Relaxed structures from a DFT study of interstitial H in amorphous In-Ga-Sn oxide (In:Ga:Sn = 4:1:1)

They can include metastable forms and reference structures, such as a clean host or a free molecule. Learned potentials proposed many of the starting structures, and made any amorphous part.

A periodic cell (Ga10HIn40O95Sn10, charge +1), relaxed in r2SCAN:
156
Lattice="12.4992 0 0 0 12.4992 0 0 0 12.4992" pbc="T T T"
O 0.242 0.52 0.008
In 6.014 10.084 0.072
Sn 3.829 0.203 0.319
O 12.273 7.063 0.291
O 7.779 10.997 0.553
O 2.745 11.051 0.743
In 3.989 6.718 0.799
In 10.273 7.849 0.815
O 10.345 11.244 0.98
O 4.936 4.787 1.09
In 7.306 1.344 1.181
In 12.323 10.866 1.194
O 1.442 3.384 1.329
O 2.373 8.321 1.329
O 5.502 0.102 1.494
O 11.219 2.081 1.707
In 3.839 3.117 1.692
O 6.985 7.035 1.654
Sn 0.664 1.454 1.82
In 10.51 4.188 1.833
O 9.625 6.103 1.824
O 2.767 1.166 1.983
O 8.683 3.097 1.977
In 7.074 4.553 2
In 0.758 7.295 2.206
O 5.334 9.789 2.172
O 9.075 8.827 2.272
O 11.877 9.028 2.295
Sn 8.838 10.883 2.293
O 5.969 2.778 2.516
In 3.164 9.929 2.484
O 8.404 0.364 2.632
O 12.234 5.143 2.627
O 2.179 5.767 2.681
O 0.405 12.099 2.74
Ga 5.995 8.178 2.786
O 4.488 7.164 2.855
Ga 8.55 7.059 3.083
Ga 1.317 4.118 3.169
In 9.573 1.841 3.495
In 5.636 11.752 3.46
O 3.221 3.5 3.682
O 3.517 11.668 3.682
O 0.872 2.271 3.76
O 7.423 10.739 3.834
O 7.793 5.375 3.87
O 10.229 10.868 3.935
In 3.7 5.628 4.059
In 2.857 1.284 4.239
O 7.096 7.878 4.215
Sn 10.996 8.945 4.217
O 10.526 3.74 4.293
O 9.999 7.218 4.261
O 0.124 7.488 4.279
O 2.424 9.277 4.258
O 5.182 0.97 4.642
In 11.516 5.728 4.559
In 6.038 2.876 4.652
In 12.099 11.88 4.694
O 10.906 1.033 4.892
O 8.084 2.501 5.001
O 5.401 4.884 4.984
Ga 6.503 6.381 5.182
O 0.734 4.524 5.259
In 12.054 2.688 5.505
In 8.928 4.51 5.545
O 12.327 9.881 5.612
In 2.833 10.854 5.592
In 8.536 10.958 5.601
O 1.471 12.446 5.565
In 1.558 8.074 5.654
O 4.985 11.023 5.844
O 2.823 6.308 5.854
O 9.756 9.255 5.953
O 5.271 7.426 6.276
O 3.299 1.708 6.351
O 10.581 5.553 6.385
O 7.793 6.2 6.503
O 7.373 12.416 6.59
Sn 5.034 0.419 6.687
O 5.833 2.289 6.947
Ga 1.342 5.321 6.884
O 2.892 9.198 6.97
In 5.243 9.333 7.034
In 8.055 1.813 7.12
In 8.453 8.031 7.085
O 7.348 9.806 7.129
O 0.345 1.928 7.261
Ga 4.172 6.29 7.304
O 10.374 11.699 7.338
Ga 1.869 0.776 7.415
O 8.229 3.815 7.357
O 0.698 7.099 7.353
O 10.231 2.07 7.531
In 11.216 9.82 7.571
O 3.283 11.986 7.697
O 5.457 5.07 7.887
In 4.26 3.269 7.994
O 2.838 4.904 7.964
H 10.155 2.827 8.14
O 0.12 4.56 8.107
In 11.176 6.196 8.243
O 10.044 8.2 8.434
Sn 11.309 0.581 8.515
Sn 7.404 5.246 8.466
O 0.63 12.147 8.488
In 7.375 11.471 8.617
O 5.555 0.076 8.701
In 1.974 8.657 8.749
O 2.46 2.164 8.806
O 3.755 7.212 8.945
O 7.166 7.341 8.948
Ga 0.703 3.062 8.961
O 8.215 0.902 9.081
O 9.271 5.645 9.124
O 12.477 9.283 9.138
O 5.194 9.848 9.078
Sn 4.053 11.549 9.613
O 7.012 3.792 9.849
O 12.1 1.913 9.888
O 2.501 10.348 10.035
O 8.436 10.441 9.997
O 4.155 3.738 10.138
In 2.865 5.542 10.093
In 5.436 7.974 10.151
In 8.786 8.351 10.212
O 11.627 6.377 10.28
O 11.068 12.104 10.357
Sn 8.031 2.16 10.591
O 9.759 3.085 10.564
O 1.487 3.776 10.643
O 1.675 7.727 10.622
In 0.757 11.836 10.6
Ga 2.876 2.391 10.692
O 2.755 0.402 10.833
Sn 12.208 8.206 10.92
In 9.922 5.108 11.033
O 5.517 6.247 11.391
O 7.038 8.505 11.544
O 10.448 9.058 11.518
O 4.958 11.553 11.467
In 5.711 4.101 11.555
In 9.457 11.347 11.577
O 9.033 6.866 11.735
In 11.038 1.828 11.835
O 6.553 2.139 11.926
In 2.512 9.322 11.931
O 0.474 10.037 11.884
O 9.017 0.944 12
O 2.611 5.698 12.141
O 4.45 8.597 12.064
O 3.863 2.187 12.298
Ga 7.22 6.696 12.309
O 11.307 4.14 12.354
In 0.735 4.876 12.411
O 7.547 4.825 12.485

A periodic cell (Ga10HIn40O95Sn10, charge +1), relaxed in HSE06:
156
Lattice="12.4992 0 0 0 12.4992 0 0 0 12.4992" pbc="T T T"
O 7.501 4.855 0.068
In 5.996 10.038 0.076
Sn 3.858 0.186 0.296
O 12.204 7.26 0.324
O 7.788 10.874 0.581
O 2.785 11.046 0.735
In 3.96 6.706 0.809
In 10.199 7.8 0.761
O 10.345 11.278 0.977
O 4.892 4.776 1.081
In 7.334 1.328 1.165
In 12.313 10.876 1.198
O 1.503 3.372 1.334
O 2.378 8.324 1.341
O 5.52 0.113 1.476
O 11.296 2.111 1.498
O 7.045 7.163 1.646
In 3.87 3.086 1.706
Sn 0.702 1.457 1.775
In 10.531 4.178 1.776
O 9.61 6.088 1.84
O 2.79 1.154 1.986
O 8.725 3.078 1.996
In 7.107 4.521 2.041
In 0.736 7.337 2.204
O 5.288 9.787 2.177
O 9.229 8.836 2.332
Sn 8.859 10.885 2.292
O 12.022 9.161 2.427
O 5.981 2.788 2.536
In 3.136 9.94 2.491
O 8.418 0.365 2.624
O 12.223 5.101 2.644
O 2.154 5.789 2.679
O 0.395 12.141 2.713
O 4.525 7.112 2.841
Ga 5.985 8.191 2.794
Ga 8.558 7.064 3.096
Ga 1.322 4.121 3.164
In 5.612 11.762 3.424
In 9.495 1.858 3.57
O 0.869 2.269 3.722
O 3.22 3.503 3.674
O 3.506 11.673 3.697
O 7.386 10.729 3.772
O 7.783 5.382 3.875
O 10.186 10.883 3.952
In 3.684 5.622 4.051
In 2.82 1.252 4.22
O 7.087 7.875 4.22
Sn 10.972 8.95 4.194
O 10.51 3.714 4.32
O 10.002 7.211 4.288
O 0.116 7.465 4.277
O 2.46 9.265 4.278
In 11.517 5.713 4.552
In 12.084 11.864 4.643
O 5.23 0.943 4.654
In 5.997 2.872 4.667
O 10.918 1.031 4.845
O 8.039 2.528 5.016
O 5.389 4.885 4.985
Ga 6.492 6.382 5.191
O 0.735 4.508 5.261
In 12.067 2.669 5.472
In 8.454 10.905 5.539
In 8.931 4.533 5.554
In 1.547 8.063 5.641
O 12.269 9.882 5.6
In 2.815 10.844 5.602
O 1.428 12.4 5.572
O 2.826 6.306 5.847
O 9.71 9.275 5.943
O 4.958 11.011 5.86
O 3.282 1.632 6.285
O 5.269 7.429 6.3
O 10.605 5.523 6.383
O 7.793 6.21 6.501
O 7.457 12.414 6.57
Sn 4.993 0.395 6.681
Ga 1.35 5.317 6.873
O 5.793 2.248 6.976
O 2.842 9.196 6.98
In 5.214 9.334 7.049
In 8.047 1.826 7.119
In 8.426 8.042 7.075
O 7.31 9.8 7.128
O 0.363 1.951 7.241
O 8.188 3.82 7.334
Ga 4.174 6.28 7.305
O 0.697 7.096 7.332
Ga 1.863 0.774 7.408
O 10.226 2.049 7.515
O 10.36 11.699 7.494
In 11.182 9.818 7.552
O 3.273 11.991 7.721
O 2.863 4.877 7.936
O 5.477 5.075 7.901
In 4.297 3.284 8.019
H 10.198 2.854 8.051
O 0.165 4.596 8.145
In 11.199 6.224 8.217
O 10.01 8.2 8.409
Sn 7.428 5.247 8.477
Sn 11.308 0.605 8.564
In 7.482 11.515 8.563
O 0.63 12.216 8.557
O 5.588 12.45 8.641
O 2.497 2.171 8.773
In 1.947 8.67 8.762
Ga 0.726 3.059 8.936
O 3.726 7.166 8.959
O 7.184 7.306 8.963
O 8.179 0.977 9.086
O 9.325 5.563 9.084
O 12.448 9.311 9.121
O 5.091 9.753 9.082
Sn 4.074 11.505 9.607
O 12.044 1.999 9.86
O 7.06 3.835 9.895
O 8.424 10.446 9.978
O 4.195 3.719 10.147
In 2.895 5.495 10.068
O 2.491 10.363 10.054
O 11.606 6.48 10.243
In 5.416 7.937 10.153
In 8.764 8.356 10.192
O 11.052 12.227 10.471
Sn 8.03 2.18 10.63
O 1.545 3.736 10.631
O 1.637 7.793 10.634
In 0.803 11.836 10.624
Ga 2.923 2.358 10.67
O 2.823 0.394 10.802
O 9.746 3.08 10.821
Sn 12.184 8.274 10.932
In 10.009 5.139 10.986
O 5.517 6.243 11.399
O 7.017 8.498 11.51
O 10.387 9.086 11.501
O 4.98 11.521 11.461
In 5.724 4.123 11.587
In 9.425 11.292 11.589
O 9.003 6.843 11.691
In 11.016 1.655 11.827
In 2.503 9.312 11.939
O 0.464 10.074 11.886
O 8.914 0.861 12.001
O 6.555 2.18 11.955
O 2.586 5.753 12.089
O 4.434 8.568 12.074
O 3.857 2.158 12.308
Ga 7.203 6.706 12.323
O 11.369 4.372 12.366
In 0.826 4.779 12.401
O 0.339 0.484 12.485

A periodic cell (Ga10In40O95Sn10), relaxed in r2SCAN:
155
Lattice="12.4992 0 0 0 12.4992 0 0 0 12.4992" pbc="T T T"
O 0.245 0.535 0.01
In 6 10.07 0.051
Sn 3.808 0.207 0.304
O 12.256 7.11 0.293
O 7.761 10.969 0.568
O 2.741 11.051 0.748
In 3.971 6.725 0.789
In 10.264 7.844 0.809
O 10.334 11.268 1.006
O 4.902 4.793 1.117
In 7.297 1.339 1.151
In 12.316 10.875 1.161
O 2.355 8.335 1.327
O 1.455 3.387 1.358
O 5.494 0.107 1.463
O 11.218 2.088 1.679
In 3.826 3.11 1.713
O 6.957 7.031 1.657
Sn 0.674 1.463 1.83
In 10.505 4.203 1.823
O 9.588 6.095 1.794
O 8.681 3.097 1.942
O 2.778 1.163 1.985
In 7.056 4.543 2.011
In 0.747 7.302 2.207
O 9.047 8.818 2.241
O 5.32 9.795 2.158
O 11.873 9.049 2.303
Sn 8.824 10.871 2.301
O 5.963 2.775 2.526
In 3.151 9.942 2.492
O 8.365 0.354 2.624
O 12.223 5.155 2.622
O 2.155 5.759 2.697
O 0.456 12.075 2.7
Ga 5.976 8.185 2.782
O 4.458 7.186 2.856
Ga 8.533 7.062 3.064
Ga 1.286 4.105 3.233
In 9.577 1.834 3.435
In 5.648 11.77 3.426
O 3.21 3.492 3.709
O 3.538 11.678 3.696
O 0.853 2.253 3.768
O 7.406 10.716 3.828
O 7.787 5.388 3.858
O 10.208 10.845 3.934
In 3.704 5.615 4.041
O 10.009 7.21 4.205
O 7.08 7.883 4.208
Sn 11.003 8.939 4.225
In 2.855 1.301 4.27
O 10.524 3.74 4.293
O 0.125 7.508 4.291
O 2.378 9.328 4.266
O 5.246 0.956 4.638
In 11.527 5.727 4.561
In 12.163 11.863 4.627
O 10.928 0.966 4.748
In 6.069 2.867 4.685
O 8.123 2.52 4.943
O 5.409 4.884 4.972
Ga 6.489 6.393 5.184
O 0.697 4.524 5.254
In 8.934 4.547 5.52
In 11.898 2.631 5.626
O 12.293 9.93 5.628
In 2.867 10.874 5.619
In 8.55 10.936 5.574
O 1.494 12.457 5.567
In 1.591 8.062 5.653
O 2.83 6.296 5.835
O 9.76 9.213 5.943
O 5.006 11.019 5.87
O 5.263 7.427 6.288
O 3.394 1.664 6.356
O 10.568 5.611 6.377
O 7.785 6.213 6.492
O 7.443 12.468 6.535
Sn 5.147 0.413 6.69
Ga 1.329 5.291 6.875
In 8.318 1.827 7.031
O 5.904 2.284 6.967
O 2.892 9.202 6.967
In 8.45 8.026 7.1
In 5.264 9.334 7.061
O 7.362 9.813 7.129
O 10.429 1.946 7.242
O 0.647 2.188 7.174
O 8.203 3.824 7.297
Ga 4.164 6.262 7.294
O 0.72 7.109 7.344
Ga 1.883 0.804 7.413
In 11.189 9.83 7.577
O 10.032 11.559 7.574
O 3.28 11.999 7.742
O 2.848 4.85 7.914
O 5.46 5.058 7.882
In 4.278 3.23 7.974
O 0.15 4.643 8.195
In 11.167 6.195 8.248
O 0.449 12.235 8.387
Sn 7.409 5.225 8.45
O 10.022 8.212 8.459
In 7.655 11.531 8.521
Sn 11.063 0.607 8.58
In 1.974 8.658 8.746
O 5.681 12.436 8.667
O 2.522 2.123 8.841
Ga 0.685 3.043 8.921
O 3.71 7.154 8.941
O 7.15 7.325 8.949
O 8.474 0.962 9.053
O 9.265 5.635 9.124
O 12.469 9.314 9.125
O 5.06 9.734 9.093
Sn 4.093 11.515 9.593
O 7.02 3.784 9.844
O 12.067 1.909 9.867
O 2.459 10.394 10.016
O 4.161 3.742 10.132
In 2.829 5.487 10.054
O 8.336 10.439 10.078
In 5.401 7.922 10.153
In 8.752 8.353 10.222
O 11.601 6.431 10.281
O 11.028 12.119 10.414
In 0.736 11.876 10.512
Sn 8.051 2.175 10.582
O 1.483 3.749 10.638
O 1.655 7.767 10.629
Ga 2.883 2.381 10.693
O 9.754 3.108 10.708
O 2.738 0.398 10.863
Sn 12.193 8.248 10.919
In 9.959 5.135 11.029
O 5.492 6.229 11.412
O 7.006 8.475 11.549
O 10.417 9.079 11.524
O 4.944 11.544 11.459
In 5.693 4.083 11.558
In 9.425 11.326 11.615
O 9.013 6.861 11.733
In 11.038 1.81 11.86
O 6.541 2.118 11.883
In 2.494 9.353 11.918
O 0.454 10.074 11.852
O 8.979 0.923 12.004
O 2.602 5.713 12.108
O 4.422 8.593 12.059
O 3.872 2.201 12.301
Ga 7.203 6.68 12.318
O 11.341 4.192 12.369
In 0.767 4.857 12.432
O 7.505 4.814 12.497

A periodic cell (Ga10HIn40O95Sn10, charge -1), relaxed in r2SCAN:
156
Lattice="12.4992 0 0 0 12.4992 0 0 0 12.4992" pbc="T T T"
O 7.484 4.872 0.031
In 5.959 10.043 0.082
Sn 3.808 0.178 0.306
O 12.227 7.141 0.287
O 7.793 10.782 0.593
In 3.916 6.701 0.799
In 10.242 7.813 0.833
O 2.796 11 0.776
O 10.324 11.319 1.003
In 7.267 1.342 1.124
O 4.873 4.808 1.097
In 12.268 10.83 1.243
O 1.511 3.36 1.307
O 2.361 8.294 1.345
O 5.507 0.071 1.461
O 11.227 2.089 1.574
In 3.858 3.083 1.695
O 7.014 7.122 1.671
Sn 0.678 1.435 1.764
In 10.514 4.157 1.808
O 9.607 6.067 1.85
O 8.676 3.065 1.936
O 2.802 1.145 1.951
In 7.083 4.533 2.023
In 0.735 7.273 2.206
O 5.278 9.774 2.195
O 11.899 8.99 2.307
Sn 8.83 10.857 2.323
O 9.181 8.777 2.401
O 5.952 2.793 2.512
In 3.112 9.914 2.546
O 8.331 0.335 2.574
O 12.263 5.111 2.586
O 2.187 5.752 2.642
O 0.524 12.062 2.673
Ga 5.98 8.187 2.826
O 4.487 7.146 2.873
Ga 8.543 7.026 3.129
Ga 1.345 4.066 3.161
In 5.633 11.733 3.443
In 9.493 1.795 3.471
O 0.916 2.231 3.677
O 3.245 3.518 3.689
O 3.49 11.664 3.716
O 7.399 10.668 3.817
O 10.321 10.827 3.788
O 7.752 5.366 3.88
In 3.659 5.655 4.091
In 2.812 1.206 4.202
O 10.511 3.746 4.228
Sn 10.924 8.903 4.183
O 0.113 7.441 4.28
O 7.083 7.862 4.254
O 2.415 9.271 4.339
O 9.987 7.113 4.353
O 11.114 1.067 4.495
O 5.299 0.935 4.61
In 11.562 5.664 4.554
In 12.127 11.822 4.586
In 5.985 2.889 4.693
O 8.073 2.573 4.908
O 5.357 4.914 5.039
O 0.743 4.388 5.161
Ga 6.492 6.375 5.231
H 9.21 0.194 5.338
In 8.982 4.536 5.526
O 12.278 9.899 5.514
In 11.96 2.593 5.572
In 8.53 11.08 5.582
O 1.358 12.476 5.619
In 1.484 8.049 5.713
In 2.772 10.905 5.678
O 2.661 6.226 5.927
O 9.703 9.291 5.889
O 4.934 11.023 5.854
O 3.351 1.526 6.209
O 5.209 7.414 6.272
O 10.778 5.333 6.448
O 7.874 6.225 6.488
Sn 5.104 0.437 6.686
O 7.205 12.49 6.704
Ga 1.592 4.597 6.8
In 8.374 1.748 6.899
O 5.881 2.33 6.88
O 2.853 9.184 6.994
In 5.183 9.346 7.039
O 10.552 1.891 7.087
In 8.403 8.123 7.06
O 7.295 9.864 7.115
O 0.927 2.673 7.27
O 8.25 3.762 7.291
Ga 4.15 6.225 7.293
O 0.259 7.854 7.436
Ga 2.046 0.982 7.531
In 11.307 9.697 7.525
O 10.277 11.512 7.647
O 3.235 11.926 7.737
O 3.122 4.64 7.828
O 5.602 5.213 7.944
In 11.25 6.348 8.188
In 4.768 3.298 8.33
O 0.545 5.048 8.351
Sn 7.535 5.236 8.433
O 9.994 8.218 8.429
O 0.566 0.198 8.564
Sn 11.011 0.626 8.606
In 7.472 11.543 8.589
O 5.597 0.072 8.775
O 3.185 1.919 8.834
In 1.851 8.778 8.758
O 3.626 7.127 8.907
O 7.23 7.341 8.948
O 8.584 0.976 8.997
Ga 0.375 3.285 9.023
O 9.379 5.536 9.106
O 5.08 9.772 9.089
O 12.413 9.718 9.373
Sn 4.044 11.578 9.616
O 6.892 3.675 9.706
O 11.582 2.272 9.753
In 2.656 5.485 9.93
O 8.359 10.468 10.032
In 5.38 7.912 10.11
O 2.474 10.386 10.062
In 8.744 8.382 10.21
O 4.109 3.909 10.282
O 11.557 6.551 10.254
Sn 7.989 2.131 10.546
O 1.467 3.59 10.543
In 0.705 11.768 10.528
O 11.042 12.287 10.517
Ga 2.949 2.328 10.636
O 1.596 7.81 10.595
O 2.7 0.345 10.901
In 10.001 5.178 11.046
Sn 12.163 8.334 10.968
O 9.506 3.18 11.135
O 5.542 6.266 11.394
O 6.986 8.507 11.505
O 4.953 11.525 11.469
In 5.697 4.146 11.601
O 10.364 9.125 11.576
In 9.415 11.276 11.621
O 9.006 6.885 11.736
In 10.941 1.732 11.875
O 6.502 2.164 11.877
In 2.501 9.328 11.947
O 8.831 0.812 11.953
O 2.55 5.737 12.015
O 0.468 10.057 11.97
O 4.411 8.548 12.062
O 3.88 2.161 12.275
O 11.389 4.27 12.349
Ga 7.186 6.738 12.328
O 0.264 0.566 12.454
In 0.799 4.849 12.474

A periodic cell (Ga10HIn40O95Sn10, charge -1), relaxed in HSE06:
156
Lattice="12.4992 0 0 0 12.4992 0 0 0 12.4992" pbc="T T T"
O 7.439 4.831 0.08
In 5.943 9.995 0.079
Sn 3.837 0.153 0.294
O 12.098 7.362 0.331
O 7.752 10.824 0.595
In 10.103 7.771 0.761
O 2.87 10.969 0.793
In 3.719 6.659 0.912
O 4.732 4.817 0.988
O 10.309 11.304 0.988
In 7.324 1.309 1.081
O 1.548 3.327 1.311
In 12.209 10.725 1.294
O 2.287 8.309 1.391
O 5.521 0.134 1.456
O 11.303 2.135 1.479
O 6.978 7.077 1.643
Sn 0.704 1.414 1.718
In 3.91 3.054 1.712
In 10.56 4.156 1.79
O 9.546 6.021 1.842
O 2.817 1.125 1.951
O 8.746 3.04 1.97
In 7.221 4.537 2.063
In 0.647 7.249 2.205
O 5.271 9.75 2.175
O 9.123 8.768 2.3
Sn 8.818 10.841 2.306
O 5.974 2.892 2.527
O 11.975 9.031 2.479
O 8.356 0.334 2.558
O 12.262 5.112 2.634
O 2.184 5.768 2.603
In 3.11 9.904 2.586
O 0.493 12.062 2.605
Ga 5.958 8.145 2.782
O 4.446 7.148 2.913
Ga 1.353 4.056 3.139
Ga 8.551 7.05 3.133
In 5.645 11.756 3.39
In 9.454 1.79 3.535
O 0.921 2.218 3.639
O 3.229 3.532 3.674
O 3.54 11.655 3.734
O 7.389 10.688 3.796
O 10.304 10.785 3.767
O 7.79 5.38 3.919
In 3.64 5.636 4.1
In 2.755 1.142 4.187
O 7.067 7.852 4.213
O 10.527 3.744 4.301
O 10.03 7.147 4.293
O 0.149 7.413 4.34
Sn 10.971 8.91 4.265
O 11.126 1.065 4.448
O 2.4 9.325 4.391
In 12.113 11.81 4.527
O 5.414 0.933 4.601
In 11.58 5.658 4.589
In 6.008 2.912 4.692
O 8.082 2.597 4.944
O 5.364 4.931 5.021
O 0.751 4.358 5.178
Ga 6.493 6.393 5.237
H 9.245 0.149 5.304
In 11.983 2.561 5.545
O 1.336 12.451 5.537
In 9 4.575 5.561
O 12.243 9.94 5.565
In 8.511 11.072 5.556
In 1.517 8.047 5.745
In 2.774 10.924 5.745
O 2.673 6.211 5.931
O 9.686 9.299 5.905
O 4.914 11.04 5.93
O 3.377 1.373 6.181
O 5.213 7.431 6.288
O 10.756 5.439 6.459
O 7.868 6.259 6.494
Sn 5.186 0.447 6.636
O 7.269 0.04 6.712
Ga 1.596 4.583 6.81
In 8.41 1.797 6.93
O 5.867 2.353 6.862
O 2.852 9.16 7.029
O 10.576 1.873 7.072
In 8.393 8.148 7.087
In 5.186 9.35 7.067
O 7.288 9.893 7.11
O 0.961 2.638 7.259
O 8.245 3.8 7.3
Ga 4.156 6.233 7.295
O 0.268 7.886 7.457
Ga 2.085 0.964 7.577
In 11.283 9.731 7.561
O 10.241 11.529 7.721
O 3.133 4.626 7.827
O 3.081 11.842 7.811
O 5.611 5.219 7.937
In 11.269 6.399 8.199
In 4.806 3.311 8.333
O 0.531 5.012 8.345
O 9.983 8.252 8.438
Sn 7.532 5.273 8.453
O 0.553 0.259 8.622
Sn 11.012 0.638 8.624
In 7.517 11.583 8.571
O 5.566 12.482 8.69
O 3.255 1.901 8.807
In 1.824 8.816 8.789
O 3.607 7.098 8.915
O 7.242 7.381 8.915
O 8.578 1.035 9.018
Ga 0.367 3.246 8.987
O 9.387 5.54 9.094
O 5.023 9.717 9.105
O 12.396 9.767 9.386
Sn 4.031 11.534 9.605
O 11.525 2.315 9.731
O 6.922 3.687 9.706
In 2.721 5.442 9.9
O 8.3 10.495 10.045
In 5.349 7.895 10.121
O 2.466 10.382 10.123
O 11.547 6.621 10.247
In 8.699 8.408 10.201
O 4.126 3.865 10.282
O 1.495 3.499 10.502
O 11.027 12.313 10.535
Sn 8.036 2.198 10.565
Ga 3.004 2.267 10.615
O 1.547 7.884 10.625
In 0.712 11.788 10.557
O 2.76 0.328 10.883
In 10.05 5.208 11.007
Sn 12.128 8.4 10.993
O 9.545 3.217 11.223
O 5.708 6.178 11.165
O 6.952 8.5 11.511
O 10.29 9.148 11.533
O 4.959 11.479 11.463
In 5.684 4.125 11.628
In 9.389 11.278 11.615
O 8.949 6.854 11.686
O 8.847 0.826 11.942
In 10.949 1.685 11.857
O 6.538 2.164 11.871
O 2.467 5.767 11.937
In 2.493 9.309 11.978
O 0.453 10.117 11.996
O 4.37 8.413 12.101
O 3.894 2.128 12.286
In 0.892 4.604 12.339
Ga 7.141 6.688 12.296
O 0.341 0.671 12.358
O 11.425 4.448 12.371

A periodic cell (Ga10HIn40O95Sn10, charge +1), relaxed in r2SCAN:
156
Lattice="12.4992 0 0 0 12.4992 0 0 0 12.4992" pbc="T T T"
O 0.243 0.545 0.01
In 6 10.075 0.07
Sn 3.813 0.211 0.308
O 12.258 7.092 0.294
O 7.769 10.974 0.577
In 3.94 6.729 0.831
In 10.264 7.84 0.81
O 2.742 11.056 0.755
O 10.339 11.284 1.022
O 4.904 4.805 1.11
In 7.298 1.345 1.161
In 12.317 10.869 1.171
O 2.351 8.338 1.344
O 1.449 3.389 1.355
O 5.501 0.104 1.465
O 11.216 2.09 1.698
In 3.814 3.123 1.705
O 6.965 7.048 1.659
Sn 0.674 1.459 1.831
In 10.51 4.207 1.822
O 9.586 6.094 1.791
O 2.777 1.168 1.982
O 8.681 3.102 1.965
In 7.053 4.549 2.003
In 0.741 7.295 2.21
O 5.31 9.793 2.17
O 9.075 8.817 2.27
O 11.872 9.039 2.302
Sn 8.828 10.876 2.309
O 5.961 2.78 2.519
In 3.139 9.957 2.505
O 12.225 5.16 2.629
O 8.357 0.362 2.653
O 2.167 5.755 2.683
O 0.451 12.075 2.71
Ga 5.98 8.19 2.8
O 4.47 7.179 2.887
Ga 8.534 7.063 3.062
Ga 1.286 4.104 3.222
In 9.61 1.829 3.42
In 5.646 11.764 3.425
O 3.215 3.487 3.71
O 3.537 11.693 3.708
O 0.854 2.255 3.771
O 7.396 10.693 3.813
O 7.77 5.39 3.856
O 10.2 10.838 3.951
In 3.689 5.614 4.058
O 10.001 7.178 4.229
O 7.088 7.876 4.231
Sn 10.991 8.924 4.217
In 2.856 1.3 4.272
O 10.536 3.73 4.285
O 0.121 7.506 4.295
O 2.371 9.345 4.279
O 5.265 0.952 4.644
In 11.543 5.721 4.58
In 12.163 11.857 4.639
In 6.042 2.872 4.665
O 10.919 0.962 4.777
O 8.115 2.596 5.003
O 5.395 4.878 4.985
Ga 6.479 6.381 5.187
O 0.71 4.521 5.255
In 8.942 4.559 5.467
In 11.924 2.627 5.614
O 12.283 9.923 5.632
In 2.871 10.883 5.636
In 8.529 10.875 5.562
O 1.502 12.475 5.575
In 1.576 8.079 5.66
O 2.825 6.312 5.845
O 9.757 9.178 5.947
O 5.011 11.015 5.874
O 5.285 7.412 6.314
O 3.437 1.683 6.376
O 10.565 5.551 6.4
O 7.77 6.118 6.52
O 7.43 12.413 6.513
Sn 5.167 0.414 6.688
Ga 1.342 5.288 6.877
In 8.324 1.734 6.984
O 5.98 2.292 6.969
O 2.893 9.197 6.977
In 8.449 7.979 7.09
In 5.259 9.329 7.064
O 7.367 9.774 7.138
O 0.645 2.179 7.179
O 10.417 1.966 7.269
Ga 4.163 6.256 7.3
O 0.698 7.101 7.336
Ga 1.889 0.801 7.427
O 8.448 3.783 7.477
In 11.181 9.828 7.58
O 10.037 11.566 7.575
O 3.28 11.997 7.741
O 2.866 4.844 7.909
O 5.478 5.032 7.858
In 4.286 3.208 7.967
H 9.284 3.875 7.976
O 0.159 4.645 8.196
In 11.215 6.243 8.242
O 0.46 12.227 8.397
Sn 7.357 5.293 8.527
O 10.01 8.196 8.46
In 7.643 11.509 8.526
Sn 11.085 0.602 8.58
O 5.681 12.438 8.662
O 2.522 2.121 8.842
In 1.979 8.669 8.76
Ga 0.698 3.048 8.923
O 3.72 7.149 8.945
O 8.435 0.96 9.036
O 7.159 7.339 8.954
O 9.285 5.575 9.085
O 12.462 9.293 9.123
O 5.068 9.741 9.097
Sn 4.093 11.521 9.597
O 7.02 3.793 9.84
O 12.08 1.911 9.865
O 2.463 10.397 10.027
O 4.174 3.733 10.122
In 2.85 5.483 10.062
O 8.351 10.455 10.091
In 5.386 7.944 10.176
In 8.761 8.387 10.239
O 11.596 6.434 10.286
O 11.031 12.129 10.419
In 0.741 11.886 10.53
Sn 8.05 2.167 10.579
O 9.756 3.11 10.643
O 1.494 3.754 10.637
O 1.661 7.77 10.636
Ga 2.89 2.382 10.694
O 2.747 0.402 10.867
Sn 12.201 8.249 10.931
In 9.964 5.135 11.025
O 5.532 6.217 11.363
O 10.425 9.082 11.54
O 4.944 11.538 11.464
In 5.689 4.079 11.567
O 7.006 8.488 11.552
In 9.435 11.346 11.63
O 9.008 6.859 11.712
In 11.047 1.827 11.844
O 6.548 2.119 11.883
In 2.5 9.355 11.931
O 0.458 10.075 11.86
O 8.993 0.945 12.01
O 2.609 5.71 12.113
O 4.422 8.575 12.084
O 3.883 2.208 12.301
Ga 7.2 6.682 12.313
O 11.336 4.169 12.36
In 0.765 4.859 12.422
O 7.513 4.812 12.498
